Relaxed crystal structures

TaON (I41md), relaxed in HSE06:
{"group": "I4_1md", "cell": {"a": 3.898, "c": 10.285}, "sites": [["Ta", "4a", 0, 0, 0], ["O", "4a", 0, 0, 0.2256], ["N", "4a", 0, 0, 0.8113]]}

ZnTaO2N (Cc), relaxed in HSE06:
{"group": "Cc", "cell": {"a": 9.818, "b": 5.204, "c": 5.703, "beta": 129.96}, "sites": [["Ta", "4a", 0, 0.265, 0], ["Zn", "4a", 0.2904, 0.2315, 0.7513], ["O", "4a", 0.2466, 0.3907, 0.2828], ["N", "4a", 0.9216, 0.4573, 0.6532], ["O", "4a", 0.0543, 0.9334, 0.9126]]}

MgTaO2N (Cc), relaxed in HSE06:
{"group": "Cc", "cell": {"a": 9.801, "b": 5.248, "c": 5.673, "beta": 130.27}, "sites": [["Ta", "4a", 0, 0.2652, 0], ["Mg", "4a", 0.2952, 0.2507, 0.7334], ["O", "4a", 0.25, 0.3843, 0.312], ["N", "4a", 0.925, 0.4515, 0.656], ["O", "4a", 0.0511, 0.9286, 0.9246]]}

CaTaO2N (Cc), relaxed in HSE06:
{"group": "Cc", "cell": {"a": 9.731, "b": 5.629, "c": 5.73, "beta": 127.02}, "sites": [["Ta", "4a", 0, 0.2648, 0], ["Ca", "4a", 0.2675, 0.256, 0.7439], ["O", "4a", 0.2511, 0.3271, 0.3002], ["N", "4a", 0.9611, 0.4683, 0.7087], ["O", "4a", 0.0329, 0.9614, 0.8695]]}

CaTaO2N (P-1), relaxed in HSE06:
{"group": "P-1", "cell": {"a": 5.958, "b": 5.965, "c": 6.138, "alpha": 52.23, "beta": 54.31, "gamma": 54.73}, "sites": [["Ca", "2i", 0.3599, 0.3714, 0.3551], ["Ta", "2i", 0.179, 0.1377, 0.1347], ["N", "2i", 0.5631, 0.9762, 0.1878], ["O", "2i", 0.1891, 0.5618, 0.9687], ["O", "2i", 0.966, 0.196, 0.5606]]}

SrTaO2N (Cc), relaxed in HSE06:
{"group": "Cc", "cell": {"a": 9.78, "b": 5.757, "c": 5.751, "beta": 125.77}, "sites": [["Ta", "4a", 0, 0.2665, 0], ["Sr", "4a", 0.2485, 0.2502, 0.7505], ["O", "4a", 0.2543, 0.2984, 0.2838], ["N", "4a", 0.9814, 0.494, 0.7479], ["O", "4a", 0.0301, 0.9932, 0.8193]]}

MgTaO2N (P-1), relaxed in HSE06:
{"group": "P-1", "cell": {"a": 5.568, "b": 5.616, "c": 5.693, "alpha": 54.3, "beta": 55.85, "gamma": 56.36}, "sites": [["Mg", "2i", 0.3542, 0.3569, 0.3556], ["Ta", "2i", 0.1692, 0.1337, 0.1314], ["N", "2i", 0.5568, 0.9589, 0.2226], ["O", "2i", 0.2238, 0.56, 0.9538], ["O", "2i", 0.9481, 0.2333, 0.562]]}

SrTaO2N (P-1), relaxed in HSE06:
{"group": "P-1", "cell": {"a": 6.219, "b": 6.222, "c": 6.427, "alpha": 50.83, "beta": 52.73, "gamma": 53.04}, "sites": [["Sr", "2i", 0.3652, 0.3769, 0.3566], ["Ta", "2i", 0.1819, 0.1405, 0.1375], ["N", "2i", 0.565, 0.986, 0.1683], ["O", "2i", 0.1696, 0.5601, 0.9807], ["O", "2i", 0.9765, 0.1735, 0.5621]]}

CaTaO2N (P1), relaxed in HSE06:
{"group": "P1", "cell": {"a": 6.087, "b": 5.947, "c": 6.063, "alpha": 53.41, "beta": 52.93, "gamma": 54.32}, "sites": [["Ca", "1a", 0.362, 0.362, 0.362], ["Ca", "1a", 0.6438, 0.6266, 0.634], ["Ta", "1a", 0.1767, 0.1434, 0.1447], ["Ta", "1a", 0.8548, 0.8212, 0.8665], ["N", "1a", 0.5479, 0.9559, 0.1958], ["N", "1a", 0.1828, 0.5555, 0.9783], ["O", "1a", 0.9592, 0.1846, 0.5633], ["O", "1a", 0.4229, 0.0247, 0.8068], ["O", "1a", 0.8071, 0.4311, 0.0225], ["O", "1a", 0.0156, 0.8084, 0.4422]]}
